Relaxed point defects in Ba6Lu2Al4O15 (P2/c)

Each is one defect in a periodic cell, named by the atoms that it adds and removes. Nearby atoms may have rearranged, and its site needn't be the most stable one. Unless it was free, the lattice is the bulk crystal's, which may come from another functional.

One interstitial O atom (Al16Ba24Lu8O61, charge -2), relaxed in r2SCAN:
109
Lattice="7.7887 -5.8698 -0.0074 7.7887 5.8698 -0.0074 -0.5234 0 18.2741" pbc="T T T"
O 5.893 -2.883 0.032
O 1.893 -0.003 0.022
O 5.939 2.99 0.035
Al 9.693 1.448 0.983
Al 9.722 -4.327 1.234
O 3.758 1.297 1.401
O 7.906 -4.578 1.532
Ba 3.866 -1.463 1.456
Lu 5.884 1.435 1.569
Lu 13.524 1.42 1.566
Ba 7.935 4.437 1.551
Ba 7.995 -1.557 1.655
Ba 11.528 -1.593 1.66
O 11.31 1.546 1.659
O 8.157 1.556 1.846
O 9.758 -3.343 2.833
O 5.835 -0.194 3.077
O 13.568 -0.21 3.065
O 5.678 -3.017 3.292
O 5.623 2.845 3.308
O 2.305 -0.998 3.401
O 10.051 -0.535 3.527
Al 5.977 -1.546 4.202
Al 5.977 4.319 4.202
Ba 7.882 -4.437 4.283
Ba 3.736 1.205 4.422
Ba 7.805 1.321 4.458
O 7.698 -1.639 4.572
Ba 11.689 1.182 4.638
O 7.687 4.172 4.555
Al 9.437 -1.48 4.854
Al 9.402 4.357 4.886
O 5.197 -1.22 5.698
O 12.985 -1.164 5.684
O 9.784 -2.93 5.824
O 9.768 2.876 5.773
O 1.747 -0.189 6.063
O 9.522 -0.214 6.154
O 7.159 -4.336 7.161
O 7.161 1.54 7.179
Lu 9.481 -4.381 7.45
Ba 7.369 -1.465 7.409
Ba 7.351 4.435 7.418
O 3.976 1.475 7.501
Lu 9.483 1.475 7.494
O 11.77 1.483 7.504
Ba 3.673 -1.461 7.637
Ba 11.453 -1.493 7.637
Al 5.656 -4.404 8.113
Al 5.647 1.461 8.109
O 9.357 -2.855 9.043
O 9.355 3.026 9.042
O 1.559 0.02 9.122
O 5.723 0.003 9.126
O 13.519 0.005 9.118
O 5.713 -3.013 9.231
O 9.357 0.032 9.156
O 5.711 2.858 9.224
Al 1.629 -1.436 10.135
Al 9.419 -1.446 10.133
Ba 3.587 1.499 10.585
Ba 11.38 1.503 10.588
Lu 5.574 4.412 10.75
Ba 7.71 -4.408 10.772
O 3.297 -1.46 10.766
Lu 5.573 -1.457 10.751
O 11.088 -1.479 10.762
Ba 7.704 1.467 10.778
O 7.905 -1.524 11.069
O 7.909 4.359 11.074
O 13.311 0.235 12.142
O 5.534 0.237 12.161
O 5.31 -2.814 12.505
O 5.32 3.054 12.499
O 2.094 1.08 12.578
O 9.856 1.079 12.553
Al 5.672 -4.322 13.339
Al 5.672 1.552 13.345
O 7.398 -4.192 13.63
Ba 7.379 -1.352 13.727
Ba 3.489 -1.053 13.709
Ba 11.264 -1.088 13.69
O 7.394 1.704 13.675
Ba 7.363 4.551 13.747
Al 9.102 -4.316 14.042
Al 9.111 1.559 14.035
O 4.951 1.038 14.822
O 12.728 1.013 14.791
O 9.433 -2.807 14.857
O 9.456 3.066 14.868
O 1.446 0.225 15.21
O 9.243 0.224 15.197
O 6.92 -1.587 16.321
O 6.89 4.36 16.376
O 11.491 -1.546 16.477
O 3.734 -1.468 16.557
Lu 9.252 -1.493 16.649
Ba 7.103 1.455 16.626
Lu 1.465 -1.44 16.669
Ba 7.149 -4.456 16.829
Ba 11.213 1.485 16.754
Ba 3.405 1.462 16.875
Al 5.391 -1.48 17.223
Al 13.097 -1.482 17.219
O 9.113 2.834 18.116
O 9.147 -3.02 18.189
O 5.53 -0.034 18.223
O 9.125 -0.013 18.247
O 13.046 -0.032 18.208

One interstitial O atom (Al16Ba24Lu8O61, charge -1, atomic moments summing to 0.9 μB), relaxed in r2SCAN:
109
Lattice="7.7887 -5.8698 -0.0074 7.7887 5.8698 -0.0074 -0.5234 0 18.2741" pbc="T T T"
O 5.911 -2.872 0.049
O 1.872 -0.005 0.023
O 5.976 3.009 0.046
Al 9.686 1.45 0.98
Al 1.963 1.488 1.115
Ba 3.868 -1.461 1.446
O 3.753 1.348 1.405
O 7.958 -4.523 1.621
Ba 11.581 -1.574 1.554
Ba 7.991 -1.521 1.642
Lu 5.894 1.443 1.569
Lu 13.505 1.44 1.585
Ba 7.952 4.416 1.588
O 11.314 1.514 1.651
O 8.174 1.55 1.888
O 9.544 -3.504 2.742
O 5.831 -0.208 3.043
O 13.56 -0.219 3.045
O 5.647 -3.028 3.326
O 5.581 2.835 3.327
O 2.324 -1.034 3.409
O 10.124 -0.764 3.501
Al 5.962 -1.536 4.202
Al 5.95 4.318 4.201
Ba 7.746 -4.482 4.443
Ba 3.73 1.132 4.47
Ba 7.722 1.336 4.515
O 7.67 4.174 4.534
O 7.679 -1.646 4.58
Ba 11.613 1.136 4.609
Al 9.407 -1.493 4.896
Al 9.387 4.342 4.886
O 5.189 -1.103 5.678
O 13.003 -1.106 5.69
O 9.768 -2.965 5.799
O 9.742 2.861 5.767
O 1.731 -0.197 6.062
O 9.513 -0.203 6.131
O 7.16 -4.325 7.173
O 7.162 1.546 7.196
Ba 7.355 4.429 7.449
Lu 9.495 -4.384 7.471
Ba 7.361 -1.45 7.451
O 3.977 1.482 7.487
Lu 9.491 1.481 7.501
O 11.77 1.491 7.484
Ba 3.679 -1.467 7.638
Ba 11.464 -1.488 7.638
Al 5.649 -4.401 8.113
Al 5.64 1.466 8.115
O 9.364 -2.85 9.038
O 9.367 3.027 9.043
O 1.569 0.02 9.125
O 5.712 0.008 9.127
O 9.361 0.026 9.145
O 13.51 0.011 9.119
O 5.706 -3.005 9.224
O 5.7 2.865 9.224
Al 1.638 -1.435 10.139
Al 9.425 -1.443 10.134
Ba 3.59 1.504 10.601
Ba 11.385 1.507 10.596
Ba 7.71 -4.403 10.772
O 3.3 -1.461 10.778
Lu 5.57 -1.454 10.753
O 11.089 -1.473 10.77
Ba 7.709 1.471 10.773
Lu 5.572 4.417 10.753
O 7.904 -1.522 11.056
O 7.906 4.359 11.058
O 5.544 0.242 12.16
O 13.328 0.24 12.154
O 5.326 -2.81 12.503
O 5.328 3.06 12.5
O 2.081 1.059 12.574
O 9.868 1.072 12.557
Al 5.683 -4.313 13.344
Al 5.687 1.558 13.34
O 7.405 -4.176 13.665
Ba 7.396 -1.341 13.705
Ba 3.509 -1.059 13.703
Ba 11.292 -1.076 13.687
O 7.408 1.713 13.672
Ba 7.392 4.552 13.713
Al 9.117 -4.311 14.04
Al 9.123 1.563 14.033
O 4.967 1.041 14.817
O 12.734 1.043 14.804
O 9.469 -2.802 14.852
O 9.472 3.064 14.877
O 1.467 0.236 15.218
O 9.254 0.23 15.199
O 6.918 -1.582 16.314
O 6.904 4.371 16.35
O 11.504 -1.509 16.533
O 3.732 -1.459 16.58
Lu 9.25 -1.485 16.634
Ba 7.109 1.463 16.601
Ba 7.125 -4.43 16.727
Lu 1.462 -1.442 16.653
Ba 3.432 1.48 16.825
Ba 11.211 1.495 16.754
Al 5.394 -1.471 17.227
Al 13.137 -1.462 17.225
O 9.111 2.842 18.13
O 9.141 -3.034 18.154
O 5.535 -0.021 18.224
O 9.114 -0.014 18.25
O 13.127 -0.014 18.235

One interstitial Ba atom (Al16Ba25Lu8O60, charge +2), loosely relaxed in r2SCAN:
109
Lattice="7.7887 -5.8698 -0.0074 7.7887 5.8698 -0.0074 -0.5234 0 18.2741" pbc="T T T"
O 5.95 -0.038 0.035
O 5.942 -2.872 0.066
O 5.927 3.012 0.106
Al 9.609 -4.432 0.738
Al 9.679 1.449 0.94
Ba 11.622 -1.436 1.334
Ba 3.841 -1.525 1.429
O 3.504 1.471 1.396
Ba 7.939 4.411 1.54
Lu 5.826 -4.422 1.569
Ba 7.927 -1.456 1.551
Lu 5.779 1.443 1.608
O 11.315 1.442 1.653
O 8.14 1.519 1.839
O 8.223 -4.356 1.889
O 13.534 -0.257 2.987
O 5.846 -0.195 3.158
O 5.54 -3.064 3.304
O 2.269 -1.055 3.348
O 10.136 -1.281 3.436
O 5.488 2.765 3.424
Ba 2.335 1.63 3.63
Al 5.985 -1.626 4.199
Al 5.9 4.301 4.177
Ba 7.925 1.463 4.384
O 7.695 -1.897 4.546
Ba 11.47 1.061 4.453
O 7.638 4.195 4.53
Ba 7.134 -4.636 4.868
Al 9.374 4.416 4.879
Al 9.358 -1.539 4.965
Ba 4.778 1.104 5.411
O 13.021 -0.954 5.654
O 5.286 -1.335 5.762
O 9.726 2.947 5.798
O 9.86 -2.934 5.914
O 1.767 -0.028 5.924
O 9.461 -0.114 5.986
O 6.909 1.528 7.031
O 7.164 -4.345 7.344
Lu 9.537 1.478 7.501
O 11.745 1.464 7.463
Lu 9.493 -4.391 7.558
Ba 7.379 -1.476 7.577
Ba 7.36 4.39 7.551
Ba 3.655 -1.549 7.746
Ba 11.479 -1.449 7.695
O 3.96 1.449 7.775
Al 13.384 1.456 8.179
Al 5.667 1.466 8.308
O 9.333 2.994 9.034
O 9.365 -2.86 9.072
O 1.527 -0.05 9.088
O 9.352 -0.013 9.077
O 13.449 -0.013 9.145
O 5.629 -2.987 9.23
O 5.815 -0.009 9.207
O 5.793 2.893 9.286
Al 9.419 -1.445 10.152
Al 9.402 4.406 10.151
Ba 3.577 1.518 10.679
Ba 11.37 1.497 10.653
Ba 7.696 -4.417 10.785
O 3.284 -1.48 10.759
Lu 5.558 -1.465 10.802
O 11.083 -1.458 10.771
Lu 5.559 4.418 10.808
Ba 7.73 1.446 10.854
O 7.893 -1.528 11.055
O 7.891 4.344 11.069
O 5.526 0.229 12.191
O 13.322 0.241 12.169
O 5.29 -2.821 12.515
O 2.01 1.017 12.545
O 5.291 3.045 12.522
O 9.831 1.011 12.559
Al 5.661 -4.315 13.347
Al 5.672 1.552 13.36
O 7.375 -4.152 13.695
Ba 7.38 -1.332 13.689
Ba 3.493 -1.079 13.691
Ba 11.282 -1.082 13.686
O 7.392 1.713 13.682
Ba 7.387 4.533 13.689
Al 9.095 -4.322 14.016
Al 9.107 1.548 14.026
O 9.474 -2.821 14.843
O 4.964 1.025 14.837
O 12.715 1.03 14.805
O 9.489 3.046 14.842
O 1.447 0.225 15.195
O 9.236 0.242 15.206
O 6.873 -1.515 16.323
O 6.877 4.286 16.319
Ba 7.027 -4.425 16.508
O 3.697 -1.477 16.609
Lu 9.208 -1.455 16.564
O 11.481 -1.498 16.602
Ba 7.068 1.441 16.601
Lu 9.223 4.378 16.569
Ba 3.409 1.5 16.709
Ba 11.191 1.496 16.729
Al 5.354 -1.46 17.236
Al 5.359 4.39 17.227
O 8.995 -3.002 18.047
O 9.123 2.86 18.149
O 1.206 -0.046 18.158
O 9.094 -0.021 18.236
O 13.217 -0.014 18.23

One interstitial Ba atom (Al16Ba25Lu8O60, charge +1, atomic moments summing to 0.5 μB), loosely relaxed in r2SCAN:
109
Lattice="7.7887 -5.8698 -0.0074 7.7887 5.8698 -0.0074 -0.5234 0 18.2741" pbc="T T T"
O 5.952 -2.898 0.033
O 5.951 -0.057 0.003
O 13.762 -0.033 -0.002
O 5.928 2.991 0.026
Al 9.597 -4.426 0.753
Al 9.693 1.446 0.936
O 3.508 1.454 1.335
Ba 3.848 -1.517 1.389
Ba 11.644 -1.438 1.38
Lu 5.813 -4.41 1.591
Ba 7.927 -1.493 1.577
Lu 5.791 1.455 1.56
O 11.359 1.459 1.585
Ba 7.928 4.391 1.571
O 8.113 1.487 1.758
O 8.255 -4.382 1.944
O 13.483 -0.124 3.146
O 5.621 -2.883 3.205
O 5.715 -0.037 3.175
O 5.569 2.905 3.196
O 10.076 -1.619 3.353
O 2.299 -1.22 3.36
Ba 2.49 1.457 3.657
Al 5.918 -1.454 4.199
Al 5.917 4.322 4.173
Ba 8.052 1.423 4.31
Ba 11.546 1.378 4.547
O 7.643 4.255 4.514
O 7.636 -1.585 4.586
Ba 7.242 -4.441 4.787
Al 9.365 -1.55 4.924
Al 9.358 4.406 4.903
Ba 5.013 1.465 5.459
O 12.987 -1.601 5.734
O 5.189 -1.216 5.749
O 9.697 -2.972 5.899
O 9.6 -0.127 5.946
O 1.758 -0.049 5.94
O 9.671 2.98 5.893
O 7.027 1.486 7.16
O 7.166 -4.384 7.343
Lu 9.49 -4.414 7.543
Ba 7.351 -1.477 7.532
Lu 9.469 1.461 7.51
O 11.71 1.457 7.511
Ba 7.352 4.376 7.523
Ba 3.643 -1.513 7.72
Ba 11.43 -1.442 7.715
O 3.983 1.453 7.772
Al 13.376 1.445 8.161
Al 5.683 1.441 8.349
O 9.354 -2.88 9.077
O 1.538 -0.058 9.109
O 9.309 -0.036 9.093
O 13.434 -0.026 9.142
O 9.328 2.97 9.068
O 5.639 -3.005 9.232
O 5.795 -0.038 9.233
O 5.792 2.862 9.332
Al 9.397 -1.47 10.16
Al 9.398 4.391 10.161
Ba 11.356 1.487 10.629
Ba 3.566 1.504 10.672
Ba 7.688 -4.434 10.767
O 3.275 -1.494 10.789
Lu 5.546 -1.488 10.806
O 11.065 -1.47 10.779
Lu 5.55 4.411 10.806
Ba 7.727 1.432 10.859
O 7.884 -1.558 11.079
O 7.883 4.342 11.077
O 5.517 0.219 12.198
O 13.314 0.233 12.171
O 5.281 -2.828 12.532
O 2.008 1.015 12.545
O 5.282 3.043 12.535
O 9.837 1.018 12.562
Al 5.656 -4.325 13.351
Al 5.666 1.544 13.363
O 7.37 -4.164 13.699
Ba 7.375 -1.34 13.693
Ba 3.484 -1.086 13.693
Ba 11.273 -1.082 13.686
O 7.388 1.706 13.678
Ba 7.385 4.529 13.685
Al 9.093 -4.325 14.014
Al 9.102 1.545 14.027
O 9.475 -2.826 14.843
O 4.962 1.015 14.84
O 12.71 1.019 14.809
O 9.476 3.042 14.847
O 1.451 0.22 15.188
O 9.232 0.234 15.2
O 6.874 -1.525 16.3
O 6.874 4.313 16.299
Ba 7.031 -4.435 16.516
O 3.693 -1.492 16.597
Lu 9.209 -1.458 16.574
O 11.481 -1.47 16.59
Ba 7.07 1.436 16.611
Lu 9.21 4.385 16.574
Ba 3.402 1.506 16.712
Ba 11.188 1.489 16.741
Al 5.359 -1.476 17.216
Al 5.36 4.402 17.217
O 8.962 -3.004 18.047
O 9.119 2.867 18.148
O 1.171 -0.035 18.152
O 9.111 -0.023 18.228

One interstitial Lu atom (Al16Ba24Lu9O60, charge +3), loosely relaxed in r2SCAN:
109
Lattice="7.7887 -5.8698 -0.0074 7.7887 5.8698 -0.0074 -0.5234 0 18.2741" pbc="T T T"
O 5.901 0.032 0.027
O 5.932 -2.804 0.079
O 2.025 0.081 0.097
O 5.918 3.049 0.094
Al 9.66 1.503 0.981
Al 9.7 -4.306 1.06
Ba 11.639 -1.229 1.107
Ba 3.827 -1.535 1.479
Ba 7.936 -1.431 1.531
Ba 7.993 4.477 1.531
Lu 5.866 -4.368 1.563
Lu 5.908 1.486 1.606
O 11.317 1.474 1.646
O 8.118 -4.283 1.851
O 8.123 1.524 1.908
O 3.372 1.806 2.108
O 13.693 -0.156 3.029
O 5.758 -0.233 3.108
O 5.6 -3.086 3.302
O 5.673 2.89 3.307
O 10.121 -1.112 3.416
O 2.22 -1.183 3.506
Lu 11.348 -2.73 3.866
Al 5.977 -1.65 4.174
Al 6.004 4.403 4.16
Ba 7.752 -4.529 4.502
O 7.665 -1.712 4.503
Ba 11.554 1.239 4.544
Ba 7.615 1.378 4.623
Al 9.279 -1.46 4.949
Ba 3.868 0.451 4.877
O 7.542 4.26 4.877
Al 9.289 4.256 5.008
O 12.452 -1.404 5.244
O 9.907 -3.067 5.459
O 5.21 -1.429 5.712
O 9.666 2.737 5.761
O 9.458 -0.223 6.111
O 1.775 -0.303 6.171
O 7.192 -4.384 7.181
O 7.136 1.485 7.229
O 3.981 1.419 7.43
O 11.792 1.417 7.424
Lu 9.497 1.438 7.55
Ba 7.328 -1.466 7.604
Lu 1.709 1.414 7.56
Ba 11.505 -1.479 7.686
Ba 7.412 4.363 7.666
Ba 3.698 -1.596 7.825
Al 5.658 -4.435 8.116
Al 5.615 1.434 8.154
O 9.41 -2.828 8.961
O 9.378 3.022 9.048
O 9.375 -0.007 9.142
O 13.49 -0.031 9.106
O 5.692 -3.031 9.214
O 1.58 0.003 9.158
O 5.667 -0.025 9.152
O 5.65 2.859 9.211
Al 9.439 -1.468 10.141
Al 1.645 -1.454 10.196
Ba 11.395 1.477 10.646
Ba 3.599 1.492 10.676
Ba 7.698 -4.418 10.818
O 3.306 -1.492 10.798
Lu 5.568 -1.478 10.802
O 11.085 -1.495 10.791
Ba 7.712 1.448 10.812
Lu 5.554 4.397 10.79
O 7.899 -1.569 11.02
O 7.882 4.331 11.035
O 5.563 0.221 12.188
O 13.341 0.228 12.173
O 5.318 -2.829 12.52
O 5.313 3.039 12.509
O 2.043 1.005 12.583
O 9.852 1.076 12.566
Al 5.687 -4.322 13.362
Al 5.689 1.552 13.357
O 7.404 -4.145 13.7
Ba 7.398 -1.331 13.684
Ba 3.508 -1.083 13.706
Ba 11.292 -1.068 13.683
O 7.404 1.732 13.701
Ba 7.407 4.543 13.703
Al 9.117 -4.313 14.043
Al 9.12 1.576 14.041
O 4.971 1.038 14.836
O 12.774 1.023 14.839
O 9.48 -2.813 14.888
O 9.475 3.055 14.933
O 9.256 0.243 15.2
O 1.461 0.262 15.256
O 6.91 -1.486 16.383
O 6.958 4.361 16.378
Ba 7.1 -4.37 16.589
O 3.719 -1.453 16.582
Lu 1.486 -1.41 16.648
Lu 9.202 -1.434 16.576
O 11.513 -1.437 16.611
Ba 7.105 1.494 16.571
Ba 3.426 1.543 16.723
Ba 11.2 1.569 16.702
Al 5.354 -1.406 17.243
Al 5.407 4.437 17.206
O 9.192 -2.93 18.209
O 13.251 0.022 18.228
O 9.073 0.066 18.216
O 9.105 2.937 18.218

One interstitial Lu atom (Al16Ba24Lu9O60, charge +2, atomic moments summing to 0.5 μB), loosely relaxed in r2SCAN:
109
Lattice="7.7887 -5.8698 -0.0074 7.7887 5.8698 -0.0074 -0.5234 0 18.2741" pbc="T T T"
O 5.92 -2.828 0.041
O 5.899 0.013 0.02
O 2.029 0.064 0.068
O 5.937 3.048 0.083
Al 9.725 -4.317 1.028
Al 9.666 1.506 0.986
Ba 11.646 -1.218 1.118
Lu 5.878 -4.391 1.544
Ba 3.841 -1.541 1.493
Ba 7.92 -1.444 1.534
Ba 8.003 4.469 1.55
Lu 5.85 1.483 1.603
O 11.321 1.48 1.654
O 8.115 -4.333 1.764
O 8.116 1.529 1.882
O 3.507 1.811 1.901
O 13.669 -0.191 2.981
O 5.777 -0.233 3.137
O 5.701 -3.061 3.222
O 5.629 2.843 3.341
O 10.038 -1.222 3.394
O 2.246 -1.257 3.483
Lu 11.234 -2.842 3.802
Al 5.981 -1.665 4.189
Al 5.946 4.388 4.155
Ba 7.845 -4.516 4.462
Ba 11.628 1.31 4.612
Ba 7.675 1.403 4.573
O 7.63 -1.645 4.683
O 7.534 4.27 4.822
Al 9.29 -1.423 4.999
Ba 3.947 0.483 4.957
Al 9.292 4.284 4.994
O 12.388 -1.438 5.228
O 9.897 -2.943 5.693
O 5.074 -1.612 5.665
O 9.654 2.805 5.831
O 1.767 -0.26 6.143
O 9.512 -0.115 6.073
O 7.204 -4.372 7.221
O 7.124 1.472 7.209
Lu 9.488 -4.424 7.536
O 3.985 1.395 7.475
O 11.784 1.43 7.464
Ba 7.322 -1.485 7.579
Lu 9.476 1.456 7.557
Ba 7.411 4.384 7.636
Ba 11.498 -1.477 7.656
Ba 3.678 -1.595 7.831
Al 5.659 -4.422 8.127
Al 5.627 1.436 8.165
O 9.4 -2.838 9.003
O 9.355 -0.015 9.143
O 13.505 -0.016 9.118
O 9.363 3.028 9.076
O 5.695 -3.02 9.23
O 1.574 -0.001 9.159
O 5.696 -0.021 9.166
O 5.677 2.86 9.223
Al 9.439 -1.466 10.155
Al 1.64 -1.444 10.21
Ba 11.386 1.475 10.634
Ba 3.593 1.497 10.653
Ba 7.708 -4.417 10.813
O 3.307 -1.483 10.809
Lu 5.576 -1.473 10.805
O 11.087 -1.483 10.806
Ba 7.72 1.452 10.82
Lu 5.558 4.407 10.782
O 7.905 -1.562 11.049
O 7.884 4.344 11.063
O 5.557 0.226 12.193
O 13.335 0.234 12.173
O 5.314 -2.825 12.529
O 5.317 3.044 12.508
O 2.054 1.026 12.586
O 9.851 1.074 12.571
Al 5.688 -4.322 13.363
Al 5.687 1.557 13.36
O 7.403 -4.148 13.701
Ba 7.392 -1.329 13.695
Ba 3.505 -1.076 13.705
Ba 11.289 -1.073 13.682
O 7.402 1.729 13.704
Ba 7.404 4.549 13.71
Al 9.117 -4.308 14.045
Al 9.117 1.577 14.044
O 12.773 1.017 14.836
O 4.969 1.05 14.84
O 9.475 -2.809 14.889
O 9.479 3.057 14.924
O 9.258 0.246 15.203
O 1.466 0.263 15.251
O 6.908 -1.483 16.375
O 6.955 4.351 16.362
Ba 7.105 -4.377 16.609
O 3.72 -1.457 16.551
O 11.51 -1.458 16.59
Lu 1.485 -1.413 16.647
Lu 9.207 -1.432 16.583
Ba 7.101 1.486 16.593
Ba 3.428 1.54 16.746
Ba 11.21 1.56 16.71
Al 5.347 -1.417 17.23
Al 5.402 4.424 17.193
O 9.162 -2.935 18.178
O 13.236 0.017 18.188
O 9.077 0.068 18.216
O 9.113 2.927 18.2

One interstitial Al atom (Al17Ba24Lu8O60, charge +3), relaxed in r2SCAN:
109
Lattice="7.7887 -5.8698 -0.0074 7.7887 5.8698 -0.0074 -0.5234 0 18.2741" pbc="T T T"
O 5.922 -2.786 0.086
O 2.03 0.091 0.104
O 5.867 0.066 0.071
O 5.901 3.08 0.158
Al 9.624 -4.301 1.039
Al 9.631 1.529 0.982
Ba 11.65 -1.177 1.096
Ba 3.829 -1.551 1.492
Ba 7.92 -1.453 1.494
Lu 5.83 -4.379 1.567
Lu 5.907 1.495 1.636
Ba 7.992 4.511 1.582
O 11.284 1.506 1.65
O 8.058 -4.312 1.834
O 8.08 1.55 1.917
O 3.2 1.867 2.187
O 13.595 -0.237 2.963
O 5.806 -0.206 3.12
O 5.653 -3.066 3.29
O 10.417 -1.278 3.363
Al 11.133 -2.889 3.537
O 2.311 -1.168 3.489
O 5.121 2.898 3.621
Al 6.075 -1.642 4.168
Al 5.874 4.412 4.237
O 7.809 -1.714 4.388
Ba 7.72 -4.592 4.505
O 7.571 4.031 4.46
Ba 7.625 1.328 4.641
Ba 11.66 1.268 4.641
Al 9.455 -1.525 4.829
Ba 3.905 0.475 4.903
Al 9.269 4.218 4.91
O 10.165 -3.159 5.066
O 5.347 -1.458 5.726
O 13.052 -0.831 5.705
O 9.653 2.741 5.757
O 9.568 -0.295 6.028
O 1.64 -0.319 6.093
O 7.222 -4.322 7.189
O 7.118 1.45 7.201
O 3.947 1.388 7.455
Lu 9.493 1.417 7.528
O 11.766 1.469 7.477
Ba 7.342 4.353 7.537
Ba 7.345 -1.484 7.595
Lu 1.685 1.337 7.587
Ba 11.539 -1.478 7.673
Ba 3.7 -1.627 7.786
Al 5.667 -4.436 8.1
Al 5.604 1.411 8.146
O 9.408 -2.871 8.95
O 9.363 2.982 9.023
O 1.551 -0.04 9.139
O 5.669 -0.043 9.141
O 9.368 -0.045 9.097
O 13.511 -0.03 9.093
O 5.697 -3.035 9.21
O 5.654 2.839 9.196
Al 9.442 -1.495 10.116
Al 9.412 4.371 10.159
Ba 11.391 1.461 10.62
Ba 3.596 1.483 10.666
Ba 7.693 -4.428 10.81
O 3.293 -1.508 10.761
Lu 5.559 -1.492 10.78
O 11.091 -1.502 10.76
Ba 7.71 1.428 10.794
Lu 5.57 4.386 10.764
O 7.909 -1.579 11.014
O 7.884 4.3 11.045
O 5.552 0.21 12.18
O 13.335 0.218 12.162
O 5.304 -2.832 12.507
O 5.305 3.033 12.494
O 2.041 1.016 12.586
O 9.847 1.079 12.559
Al 5.671 -4.326 13.346
Al 5.68 1.547 13.345
O 7.386 -4.147 13.693
Ba 7.382 -1.332 13.676
Ba 3.488 -1.086 13.693
Ba 11.279 -1.071 13.66
O 7.394 1.725 13.697
Ba 7.393 4.538 13.696
Al 9.099 -4.309 14.04
Al 9.112 1.579 14.032
O 4.959 1.041 14.828
O 12.749 1.035 14.824
O 9.453 -2.807 14.89
O 9.46 3.057 14.934
O 9.249 0.249 15.197
O 1.44 0.27 15.257
O 6.888 -1.443 16.405
O 6.937 4.346 16.374
Ba 7.066 -4.352 16.566
O 11.509 -1.458 16.594
O 3.701 -1.431 16.593
Lu 9.198 -1.42 16.571
Ba 7.097 1.504 16.559
Lu 1.459 -1.398 16.654
Ba 3.404 1.555 16.707
Ba 11.185 1.588 16.688
Al 13.184 -1.428 17.207
Al 5.33 -1.381 17.26
O 9.15 -2.93 18.194
O 9.041 0.088 18.221
O 13.235 0.056 18.187
O 9.073 2.954 18.219

One interstitial Al atom (Al17Ba24Lu8O60, charge +2, atomic moments summing to 0.4 μB), loosely relaxed in r2SCAN:
109
Lattice="7.7887 -5.8698 -0.0074 7.7887 5.8698 -0.0074 -0.5234 0 18.2741" pbc="T T T"
O 5.94 -2.788 0.059
O 2.013 0.094 0.087
O 5.845 0.066 0.055
O 5.875 3.081 0.127
Al 9.621 -4.303 1.037
Al 9.631 1.535 0.996
Ba 11.663 -1.163 1.098
Ba 3.84 -1.543 1.494
Ba 7.928 -1.434 1.515
Lu 5.847 -4.372 1.559
Lu 5.872 1.508 1.631
O 11.334 1.515 1.553
Ba 7.996 4.502 1.598
O 8.067 -4.307 1.848
O 8.008 1.587 1.797
O 3.207 1.824 2.175
O 13.6 -0.223 2.952
O 5.809 -0.198 3.112
O 5.654 -3.022 3.234
O 10.389 -1.32 3.309
Al 11.12 -2.91 3.513
O 2.357 -1.205 3.508
O 5.111 2.934 3.546
Al 6.07 -1.629 4.167
Al 5.872 4.418 4.225
O 7.799 -1.72 4.421
O 7.583 4.061 4.443
Ba 7.658 -4.576 4.541
Ba 7.655 1.348 4.603
Ba 11.606 1.325 4.593
Al 9.462 -1.5 4.81
Ba 3.938 0.506 4.921
Al 9.277 4.238 4.923
O 10.181 -3.143 5.061
O 5.327 -1.489 5.724
O 13.059 -0.842 5.703
O 9.639 2.831 5.891
O 1.63 -0.272 6.082
O 9.582 -0.34 6.086
O 7.233 -4.329 7.225
O 7.174 1.417 7.282
O 3.951 1.377 7.487
Lu 9.475 1.401 7.546
O 11.761 1.453 7.498
Ba 7.351 4.327 7.52
Ba 7.354 -1.489 7.58
Lu 1.687 1.336 7.595
Ba 11.543 -1.483 7.652
Ba 3.679 -1.657 7.771
Al 13.452 1.422 8.094
Al 5.619 1.397 8.155
O 9.411 -2.881 8.973
O 1.553 -0.053 9.143
O 9.377 -0.05 9.141
O 13.516 -0.042 9.099
O 9.369 2.96 9.071
O 5.692 -3.048 9.221
O 5.667 -0.058 9.156
O 5.662 2.827 9.21
Al 9.446 -1.508 10.133
Al 9.414 4.365 10.173
Ba 11.383 1.451 10.607
Ba 3.602 1.475 10.656
Ba 7.689 -4.434 10.799
O 3.292 -1.505 10.787
Lu 5.554 -1.504 10.781
O 11.093 -1.519 10.787
Ba 7.71 1.42 10.785
Lu 5.568 4.379 10.762
O 7.91 -1.595 11.033
O 7.885 4.306 11.062
O 5.551 0.204 12.186
O 13.333 0.214 12.164
O 5.3 -2.833 12.519
O 5.309 3.032 12.5
O 2.045 1.026 12.581
O 9.848 1.071 12.564
Al 5.67 -4.33 13.348
Al 5.679 1.544 13.348
O 7.386 -4.152 13.689
Ba 7.378 -1.33 13.676
Ba 3.489 -1.084 13.694
Ba 11.281 -1.072 13.666
O 7.393 1.717 13.699
Ba 7.389 4.533 13.697
Al 9.099 -4.307 14.036
Al 9.11 1.577 14.035
O 4.949 1.047 14.829
O 12.75 1.032 14.827
O 9.447 -2.806 14.89
O 9.459 3.061 14.924
O 1.442 0.269 15.248
O 9.25 0.25 15.2
O 6.888 -1.431 16.387
O 6.935 4.341 16.358
Ba 7.067 -4.348 16.568
O 3.702 -1.433 16.575
Lu 9.196 -1.415 16.578
O 11.506 -1.443 16.576
Ba 7.091 1.507 16.587
Lu 1.459 -1.398 16.651
Ba 3.405 1.558 16.713
Ba 11.189 1.591 16.704
Al 5.33 -1.377 17.25
Al 13.183 -1.425 17.193
O 9.151 -2.932 18.191
O 9.038 0.091 18.22
O 13.255 0.056 18.172
O 9.081 2.957 18.207
